Relaxed structures: Pnma Ni3B(001) on Pmn21 Cu2CdSiS4(110)

2 cells of Ni3B(001) on 1 of Cu2CdSiS4(110), with [010] along [001]; the film is strained by −3.4% and −4.8% in the plane and +5.1% along its normal. The learned potential PET-MAD placed the film on the substrate, for up to three pairs of terminations. DFT then relaxed up to 6 Å on each side of the interface, with the rest of the substrate held and the rest of the film rigid, and the same atoms of each slab alone.

The strained slab of Pnma Ni3B(001) alone (24 B and 72 Ni atoms), relaxed in r2SCAN+rVV10:
96
Lattice="6.2235 0 0 0 9.9296 0 0 0 25.92" pbc="T T F"
Ni 1.554 3.622 6.612
Ni 3.947 3.622 6.613
Ni 1.554 8.587 6.613
Ni 3.947 8.587 6.613
Ni 5.863 0.122 6.832
Ni 5.863 5.087 6.832
B 2.751 2.173 7.133
B 2.751 7.138 7.134
B 5.862 3.238 7.317
B 5.862 8.203 7.318
Ni 2.75 0.361 7.764
Ni 2.75 5.326 7.763
Ni 0.845 1.827 7.998
Ni 4.656 1.826 7.998
Ni 0.846 6.791 7.998
Ni 4.655 6.791 7.998
Ni 0.841 4.311 8.796
Ni 4.66 4.312 8.796
Ni 0.841 9.275 8.796
Ni 4.66 9.276 8.796
Ni 2.751 2.814 9.034
Ni 2.751 7.779 9.035
B 5.862 0.826 9.337
B 5.863 5.791 9.338
B 2.751 4.64 9.726
B 2.751 9.605 9.727
Ni 5.862 2.632 10.106
Ni 5.862 7.597 10.106
Ni 1.556 1.142 10.297
Ni 3.945 1.141 10.299
Ni 1.556 6.106 10.297
Ni 3.946 6.106 10.299
Ni 1.556 3.64 11.078
Ni 3.945 3.641 11.079
Ni 1.556 8.605 11.079
Ni 3.945 8.606 11.08
Ni 5.863 0.152 11.262
Ni 5.863 5.116 11.262
B 2.751 2.155 11.618
B 2.751 7.12 11.618
B 5.863 3.318 12.034
B 5.863 8.283 12.034
Ni 2.747 0.355 12.4
Ni 2.747 5.32 12.4
Ni 0.828 1.824 12.557
Ni 4.675 1.826 12.561
Ni 0.828 6.789 12.557
Ni 4.675 6.791 12.561
Ni 0.828 4.306 13.368
Ni 4.675 4.308 13.365
Ni 0.828 9.271 13.368
Ni 4.675 9.273 13.365
Ni 2.746 2.836 13.526
Ni 2.746 7.801 13.526
B 5.864 0.835 13.891
B 5.864 5.8 13.891
B 2.751 4.629 14.303
B 2.751 9.594 14.303
Ni 5.862 2.623 14.669
Ni 5.862 7.588 14.669
Ni 1.559 1.159 14.83
Ni 3.941 1.16 14.829
Ni 1.559 6.124 14.83
Ni 3.941 6.125 14.829
Ni 1.556 3.626 15.626
Ni 3.944 3.625 15.623
Ni 1.556 8.591 15.626
Ni 3.944 8.59 15.623
Ni 5.861 0.141 15.792
Ni 5.861 5.105 15.792
B 2.75 2.153 16.183
B 2.75 7.118 16.183
B 5.862 3.313 16.581
B 5.862 8.278 16.581
Ni 2.751 0.331 16.872
Ni 2.751 5.296 16.872
Ni 0.836 1.821 17.101
Ni 4.663 1.823 17.101
Ni 0.836 6.786 17.101
Ni 4.663 6.787 17.101
Ni 0.842 4.309 17.916
Ni 4.658 4.308 17.917
Ni 0.842 9.274 17.916
Ni 4.658 9.273 17.917
Ni 2.748 2.849 18.136
Ni 2.748 7.814 18.136
B 5.863 0.774 18.575
B 5.863 5.739 18.575
B 2.751 4.666 18.774
B 2.751 9.63 18.774
Ni 5.863 2.607 19.078
Ni 5.863 7.572 19.078
Ni 1.55 1.153 19.287
Ni 3.953 1.153 19.286
Ni 1.55 6.118 19.287
Ni 3.953 6.118 19.286

The interface (24 B, 10 Cd, 20 Cu, 72 Ni, 40 S and 10 Si atoms), relaxed in r2SCAN+rVV10:
176
Lattice="6.2235 0 0 0 9.9296 0 0 0 50.4" pbc="T T F"
S 3.618 6.314 6.534
S 0.896 8.89 7.027
Cd 5.972 6.706 7.167
Cu 3 8.234 7.494
S 3.854 3.045 7.645
Si 3.15 4.959 8.127
S 0.994 4.838 8.245
Cu 5.929 3.002 8.334
S 4.173 9.624 8.76
Si 0.084 9.465 8.907
S 0.939 1.444 9.298
Cu 3.241 1.719 9.368
S 3.93 5.658 10.032
Cu 6.219 5.879 10.042
Cd 3.143 8.039 10.506
S 0.591 8.066 10.471
Cd 0.011 2.332 11.497
S 3.712 2.282 11.522
Cu 3.109 4.461 11.824
S 0.84 4.693 11.878
Cu 6.221 8.81 12.551
S 3.952 8.902 12.772
Si 3.154 0.931 13.086
S 1.022 0.811 13.228
S 4.133 5.447 13.617
Si 0.042 5.327 13.758
S 0.84 7.286 14.073
Cu 3.109 7.378 14.293
S 3.952 1.565 14.966
Cu 6.221 1.798 15.02
S 0.595 3.991 15.337
Cd 3.13 3.945 15.391
Cd 0.018 8.098 16.35
S 3.707 8.053 16.404
Cu 3.109 0.317 16.721
S 0.84 0.549 16.775
Cu 6.221 4.666 17.448
S 3.952 4.758 17.668
Si 3.154 6.716 17.983
S 1.022 6.597 18.124
S 4.133 1.303 18.513
Si 0.042 1.183 18.655
S 0.84 3.142 18.969
Cu 3.109 3.233 19.19
S 3.952 7.35 19.863
Cu 6.221 7.583 19.917
S 0.595 9.776 20.234
Cd 3.13 9.73 20.288
Cd 0.018 3.954 21.246
S 3.707 3.908 21.3
Cu 3.109 6.102 21.617
S 0.84 6.334 21.671
Cu 6.221 0.522 22.344
S 3.952 0.613 22.565
Si 3.154 2.572 22.88
S 1.022 2.452 23.021
S 4.133 7.088 23.41
Si 0.042 6.968 23.551
S 0.84 8.927 23.866
Cu 3.109 9.019 24.086
S 3.952 3.206 24.759
Cu 6.221 3.439 24.813
Cd 3.114 5.561 25.163
S 0.584 5.655 25.156
S 3.755 9.643 26.203
Cd 0.081 9.692 26.197
Cu 3.116 1.905 26.499
S 0.853 2.195 26.5
Cu 0.029 6.416 27.265
S 3.954 6.267 27.455
Si 3.248 8.245 27.761
S 1.118 8.298 28.065
S 4.104 3.069 28.182
Si 0.005 2.996 28.293
S 0.805 4.911 28.808
Cu 3.279 5.01 29.422
S 4.32 8.791 29.52
Cd 3.383 1.216 29.84
S 0.647 1.62 29.821
Cu 0.53 9.236 30.181
Ni 5.758 5.325 30.619
B 2.414 4.276 31.084
Ni 3.698 7.746 31.392
Ni 1.096 7.313 31.487
Ni 5.516 1.539 31.561
Ni 1.271 2.84 31.584
B 2.196 8.901 31.584
Ni 3.668 2.959 31.659
Ni 3.731 5.367 31.964
Ni 3.606 0.254 32.317
Ni 1.215 0.369 32.389
Ni 1.291 5.18 32.352
B 5.625 6.132 32.389
Ni 5.613 8.679 32.532
Ni 5.559 3.932 32.639
B 2.502 6.668 32.844
B 2.494 1.815 32.859
B 5.546 0.566 33.279
Ni 2.41 8.47 33.592
Ni 2.442 3.608 33.669
Ni 4.364 7 33.71
Ni 0.509 2.14 33.842
Ni 4.37 2.087 33.807
Ni 0.498 6.973 33.843
Ni 4.346 4.628 34.587
Ni 0.509 9.513 34.627
Ni 4.343 9.518 34.585
Ni 0.513 4.607 34.655
Ni 2.425 1.093 34.77
Ni 2.446 6.071 34.783
B 5.525 3.128 35.132
B 5.524 8.022 35.124
B 2.428 9.223 35.532
B 2.436 4.273 35.553
Ni 5.539 1.296 35.908
Ni 5.534 6.257 35.929
Ni 1.244 2.776 36.099
Ni 3.625 2.777 36.066
Ni 1.242 7.734 36.094
Ni 3.623 7.737 36.067
Ni 1.246 0.29 36.885
Ni 3.622 0.287 36.888
Ni 1.246 5.254 36.885
Ni 3.622 5.252 36.888
Ni 5.54 3.782 37.046
Ni 5.54 8.747 37.046
B 2.435 1.781 37.411
B 2.435 6.746 37.411
B 5.548 0.608 37.826
B 5.548 5.573 37.826
Ni 2.44 3.57 38.196
Ni 2.44 8.535 38.196
Ni 0.512 2.1 38.355
Ni 4.36 2.102 38.352
Ni 0.512 7.064 38.355
Ni 4.36 7.067 38.352
Ni 0.516 4.569 39.15
Ni 4.358 4.571 39.155
Ni 0.516 9.533 39.15
Ni 4.358 9.536 39.155
Ni 2.436 1.087 39.308
Ni 2.436 6.052 39.308
B 5.547 3.087 39.709
B 5.547 8.052 39.709
B 2.435 4.256 40.091
B 2.435 9.221 40.091
Ni 5.547 1.282 40.428
Ni 5.547 6.246 40.428
Ni 1.242 2.764 40.636
Ni 3.627 2.763 40.635
Ni 1.242 7.729 40.636
Ni 3.627 7.728 40.635
Ni 1.238 0.31 41.406
Ni 3.63 0.31 41.408
Ni 1.238 5.274 41.406
Ni 3.63 5.275 41.408
Ni 5.546 3.75 41.618
Ni 5.546 8.715 41.618
B 2.435 1.8 41.979
B 2.435 6.764 41.979
B 5.546 0.63 42.337
B 5.546 5.595 42.337
Ni 2.436 3.594 42.705
Ni 2.436 8.559 42.705
Ni 0.533 2.075 43
Ni 4.339 2.074 43.001
Ni 0.533 7.039 43
Ni 4.339 7.039 43.001
Ni 0.514 4.602 43.633
Ni 4.357 4.601 43.635
Ni 0.514 9.567 43.633
Ni 4.357 9.566 43.635
Ni 2.435 0.906 43.689
Ni 2.435 5.871 43.689
B 5.547 3.185 43.931
B 5.547 8.15 43.931

The strained slab of Pnma Ni3B(001) alone (24 B and 72 Ni atoms), relaxed in r2SCAN+rVV10:
96
Lattice="6.2235 0 0 0 9.9296 0 0 0 25.92" pbc="T T F"
B 2.431 4.165 6.617
B 2.431 9.128 6.618
Ni 5.543 1.455 6.848
Ni 5.543 6.415 6.849
Ni 1.23 2.76 6.933
Ni 3.634 2.761 6.933
Ni 1.229 7.723 6.932
Ni 3.634 7.723 6.932
Ni 1.225 0.299 7.569
Ni 3.638 0.299 7.568
Ni 1.226 5.263 7.572
Ni 3.637 5.263 7.572
Ni 5.543 3.752 7.864
Ni 5.543 8.715 7.863
B 2.432 1.756 8.199
B 2.432 6.722 8.201
B 5.543 0.583 8.566
B 5.543 5.549 8.569
Ni 2.432 3.591 8.963
Ni 2.431 8.558 8.96
Ni 0.511 2.076 9.162
Ni 4.353 2.075 9.161
Ni 0.511 7.041 9.163
Ni 4.352 7.041 9.162
Ni 0.512 4.586 9.933
Ni 4.35 4.586 9.933
Ni 0.512 9.551 9.932
Ni 4.35 9.551 9.932
Ni 2.431 1.106 10.138
Ni 2.431 6.071 10.138
B 5.543 3.098 10.484
B 5.543 8.064 10.485
B 2.431 4.263 10.866
B 2.431 9.227 10.864
Ni 5.543 1.291 11.26
Ni 5.543 6.256 11.26
Ni 1.239 2.782 11.43
Ni 3.622 2.779 11.425
Ni 1.239 7.747 11.43
Ni 3.622 7.745 11.425
Ni 1.244 0.286 12.226
Ni 3.62 0.284 12.228
Ni 3.62 5.249 12.228
Ni 1.244 5.251 12.226
Ni 5.538 3.779 12.386
Ni 5.538 8.743 12.386
B 2.433 1.778 12.752
B 2.433 6.743 12.752
B 5.546 0.605 13.166
B 5.546 5.569 13.166
Ni 2.438 3.567 13.536
Ni 2.438 8.531 13.536
Ni 0.51 2.096 13.695
Ni 4.358 2.099 13.692
Ni 0.51 7.061 13.695
Ni 4.358 7.064 13.692
Ni 0.514 4.565 14.491
Ni 4.356 4.567 14.495
Ni 0.514 9.53 14.491
Ni 4.356 9.532 14.495
Ni 2.434 1.084 14.649
Ni 2.434 6.049 14.649
B 5.545 3.084 15.05
B 5.545 8.049 15.05
B 2.433 4.253 15.431
B 2.433 9.217 15.431
Ni 5.545 1.278 15.769
Ni 5.545 6.243 15.769
Ni 1.24 2.761 15.976
Ni 3.625 2.76 15.975
Ni 1.24 7.725 15.976
Ni 3.625 7.725 15.975
Ni 1.236 0.306 16.747
Ni 3.628 0.307 16.748
Ni 1.236 5.271 16.747
Ni 3.628 5.272 16.748
Ni 5.544 3.746 16.958
Ni 5.544 8.711 16.958
B 2.433 1.796 17.319
B 2.433 6.761 17.319
B 5.545 0.627 17.678
B 5.545 5.591 17.678
Ni 2.434 3.59 18.045
Ni 2.434 8.555 18.045
Ni 0.531 2.071 18.34
Ni 4.337 2.071 18.341
Ni 0.531 7.036 18.34
Ni 4.337 7.035 18.341
Ni 2.433 0.902 19.029
Ni 0.512 4.598 18.973
Ni 4.355 4.598 18.975
Ni 2.433 5.867 19.029
Ni 0.512 9.563 18.973
Ni 4.355 9.562 18.975
B 5.545 3.181 19.271
B 5.545 8.146 19.271

The interface (24 B, 10 Cd, 20 Cu, 72 Ni, 40 S and 10 Si atoms), relaxed in r2SCAN+rVV10:
176
Lattice="6.2235 0 0 0 9.9296 0 0 0 50.4" pbc="T T F"
S 3.618 6.314 6.601
S 0.896 8.89 7.094
Cd 5.972 6.706 7.233
Cu 3 8.234 7.56
S 3.854 3.045 7.711
Si 3.15 4.959 8.194
S 0.994 4.838 8.312
Cu 5.929 3.002 8.401
S 4.173 9.624 8.826
Si 0.084 9.465 8.973
S 0.939 1.444 9.364
Cu 3.241 1.719 9.434
S 3.93 5.658 10.099
Cu 6.219 5.879 10.109
S 0.591 8.066 10.537
Cd 3.143 8.039 10.573
Cd 0.011 2.332 11.563
S 3.712 2.282 11.589
Cu 3.109 4.461 11.891
S 0.84 4.693 11.945
Cu 6.221 8.81 12.618
S 3.952 8.902 12.838
Si 3.154 0.931 13.153
S 1.022 0.811 13.294
S 4.133 5.447 13.683
Si 0.042 5.327 13.824
S 0.84 7.286 14.139
Cu 3.109 7.378 14.36
S 3.952 1.565 15.033
Cu 6.221 1.798 15.087
S 0.595 3.991 15.404
Cd 3.13 3.945 15.458
Cd 0.018 8.098 16.416
S 3.707 8.053 16.47
Cu 3.109 0.317 16.787
S 0.84 0.549 16.841
Cu 6.221 4.666 17.514
S 3.952 4.758 17.735
Si 3.154 6.716 18.049
S 1.022 6.597 18.191
S 4.133 1.303 18.58
Si 0.042 1.183 18.721
S 0.84 3.142 19.036
Cu 3.109 3.233 19.256
S 3.952 7.35 19.929
Cu 6.221 7.583 19.983
S 0.595 9.776 20.3
Cd 3.13 9.73 20.354
Cd 0.018 3.954 21.313
S 3.707 3.908 21.367
Cu 3.109 6.102 21.684
S 0.84 6.334 21.738
Cu 6.221 0.522 22.411
S 3.952 0.613 22.631
Si 3.154 2.572 22.946
S 1.022 2.452 23.087
S 4.133 7.088 23.476
Si 0.042 6.968 23.617
S 0.84 8.927 23.932
Cu 3.109 9.019 24.153
S 3.952 3.206 24.826
Cu 6.221 3.439 24.88
S 0.592 5.651 25.241
Cd 3.153 5.596 25.317
Cd 0.02 9.786 26.19
S 3.713 9.619 26.255
Cu 3.145 1.872 26.517
S 0.903 2.221 26.53
Cu 6.194 6.284 27.439
S 3.919 6.342 27.673
Si 3.137 8.327 27.874
S 0.974 8.256 27.968
S 4.209 3.029 28.163
Si 0.092 2.826 28.405
S 0.949 4.788 28.952
Cu 3.401 4.816 29.486
S 3.854 9.246 29.646
S 0.767 1.378 29.786
Cu 0.066 8.882 29.988
Cd 3.477 1.94 30.334
Ni 0.513 6.456 30.782
B 0.518 4.429 30.875
Ni 2.194 8.455 31.144
B 3.629 5.557 31.369
Ni 0.489 2.582 31.578
Ni 4.833 4.098 31.613
Ni 2.413 4.085 31.734
Ni 4.579 9.11 31.766
B 0.268 8.062 31.994
Ni 0.59 0.112 32.43
Ni 4.858 6.668 32.367
Ni 2.376 6.499 32.452
B 2.617 9.7 32.489
Ni 4.816 1.53 32.607
Ni 2.438 1.672 32.646
Ni 0.473 4.994 32.772
B 3.537 8.024 33.043
B 3.7 3.102 33.102
B 0.495 6.822 33.394
B 0.521 1.878 33.486
Ni 3.67 4.935 33.746
Ni 1.71 8.378 33.876
Ni 5.586 8.38 33.941
Ni 5.547 3.369 34.012
Ni 3.72 9.796 34.033
Ni 1.733 3.428 34.058
Ni 1.718 0.885 34.796
Ni 5.605 0.926 34.837
Ni 1.714 5.896 34.771
Ni 5.544 5.915 34.78
Ni 3.638 2.409 35.029
Ni 3.627 7.383 34.97
B 0.504 4.428 35.354
B 0.532 9.339 35.367
B 3.627 5.58 35.704
B 3.625 0.621 35.849
Ni 0.531 2.618 36.126
Ni 0.523 7.549 36.09
Ni 2.443 4.116 36.307
Ni 4.823 4.111 36.285
Ni 2.433 9.031 36.288
Ni 4.834 9.035 36.283
Ni 2.446 1.61 37.096
Ni 4.823 1.608 37.099
Ni 2.446 6.575 37.096
Ni 4.823 6.572 37.099
Ni 0.517 0.138 37.257
Ni 0.517 5.102 37.257
B 3.635 3.102 37.622
B 3.635 8.066 37.622
B 0.525 1.928 38.037
B 0.525 6.893 38.037
Ni 3.641 4.89 38.407
Ni 3.641 9.855 38.407
Ni 1.712 3.42 38.566
Ni 5.56 3.423 38.563
Ni 1.712 8.385 38.566
Ni 5.56 8.387 38.563
Ni 1.715 0.934 39.365
Ni 5.559 0.937 39.369
Ni 1.715 5.899 39.365
Ni 5.559 5.902 39.369
Ni 3.636 2.416 39.527
Ni 3.636 7.38 39.527
B 0.524 4.407 39.896
B 0.524 9.372 39.896
B 3.635 0.623 40.3
B 3.635 5.588 40.3
Ni 0.523 2.612 40.659
Ni 0.523 7.577 40.659
Ni 2.446 4.092 40.84
Ni 4.825 4.093 40.839
Ni 2.446 9.057 40.84
Ni 4.825 9.057 40.839
Ni 2.444 1.622 41.63
Ni 4.827 1.622 41.63
Ni 2.444 6.587 41.63
Ni 4.827 6.587 41.63
Ni 0.524 0.128 41.78
Ni 0.524 5.093 41.78
B 3.635 3.13 42.18
B 3.635 8.095 42.18
B 0.524 1.956 42.593
B 0.524 6.92 42.593
Ni 3.635 4.897 42.963
Ni 3.635 9.862 42.963
Ni 1.718 3.455 43.156
Ni 5.554 3.456 43.153
Ni 1.718 8.419 43.156
Ni 5.554 8.421 43.153
Ni 1.674 0.897 43.817
Ni 5.598 0.893 43.816
Ni 1.674 5.862 43.817
Ni 5.598 5.857 43.816
Ni 3.637 2.202 43.857
Ni 3.637 7.167 43.857

The strained slab of Pnma Ni3B(001) alone (24 B and 72 Ni atoms), relaxed in r2SCAN+rVV10:
96
Lattice="6.2235 0 0 0 9.9296 0 0 0 25.92" pbc="T T F"
Ni 0.743 1.443 6.496
B 0.472 9.447 6.568
B 3.598 5.464 7.023
Ni 0.494 7.589 6.965
B 3.609 0.592 7.097
Ni 2.348 4.032 7.243
Ni 4.885 4.087 7.237
Ni 2.339 9.139 7.236
Ni 4.849 9.106 7.229
B 0.497 3.15 7.701
Ni 4.954 1.731 7.883
Ni 2.402 6.646 7.893
Ni 4.82 6.634 7.896
Ni 2.42 1.727 8.06
Ni 0.513 5.158 8.222
Ni 0.489 0.04 8.461
B 3.667 3.141 8.542
B 3.611 8.056 8.591
B 0.502 6.974 8.887
B 0.522 1.892 9.049
Ni 3.615 4.969 9.242
Ni 3.633 9.921 9.242
Ni 5.542 3.44 9.532
Ni 1.687 3.467 9.552
Ni 1.739 8.346 9.579
Ni 5.492 8.336 9.583
Ni 1.701 5.926 10.281
Ni 5.528 5.923 10.279
Ni 1.717 0.947 10.363
Ni 5.513 0.964 10.35
Ni 3.612 2.465 10.497
Ni 3.613 7.404 10.563
B 0.501 4.458 10.891
B 0.497 9.389 10.862
B 3.615 0.637 11.226
B 3.617 5.585 11.208
Ni 0.505 2.638 11.649
Ni 0.504 7.585 11.645
Ni 2.427 4.131 11.824
Ni 4.806 4.125 11.813
Ni 2.426 9.087 11.839
Ni 4.804 9.09 11.831
Ni 2.429 1.62 12.619
Ni 4.806 1.618 12.622
Ni 2.429 6.585 12.619
Ni 4.806 6.583 12.622
Ni 0.5 0.148 12.78
Ni 0.5 5.112 12.78
B 3.618 3.112 13.145
B 3.618 8.077 13.145
B 0.508 1.938 13.559
B 0.508 6.903 13.559
Ni 3.624 4.901 13.93
Ni 3.624 9.865 13.93
Ni 1.696 3.43 14.089
Ni 5.543 3.433 14.086
Ni 1.696 8.395 14.089
Ni 5.543 8.398 14.086
Ni 1.698 0.944 14.887
Ni 5.543 0.947 14.892
Ni 1.698 5.909 14.887
Ni 5.543 5.912 14.892
Ni 3.619 2.426 15.05
Ni 3.619 7.391 15.05
B 0.508 4.417 15.418
B 0.508 9.382 15.418
B 3.618 0.633 15.823
B 3.618 5.598 15.823
Ni 0.506 2.623 16.182
Ni 0.506 7.588 16.182
Ni 2.429 4.102 16.363
Ni 4.808 4.103 16.362
Ni 2.429 9.067 16.363
Ni 4.808 9.068 16.362
Ni 2.427 1.632 17.153
Ni 4.81 1.632 17.153
Ni 2.427 6.597 17.153
Ni 4.81 6.597 17.153
Ni 0.507 0.138 17.303
Ni 0.507 5.103 17.303
B 3.619 3.14 17.703
B 3.619 8.105 17.703
B 0.507 1.966 18.116
B 0.507 6.931 18.116
Ni 3.618 4.907 18.485
Ni 3.618 9.872 18.485
Ni 1.702 3.465 18.679
Ni 5.537 3.466 18.675
Ni 1.702 8.43 18.679
Ni 5.537 8.431 18.675
Ni 1.657 0.907 19.34
Ni 5.582 0.903 19.338
Ni 1.657 5.872 19.34
Ni 5.582 5.868 19.338
Ni 3.62 2.212 19.38
Ni 3.62 7.177 19.38
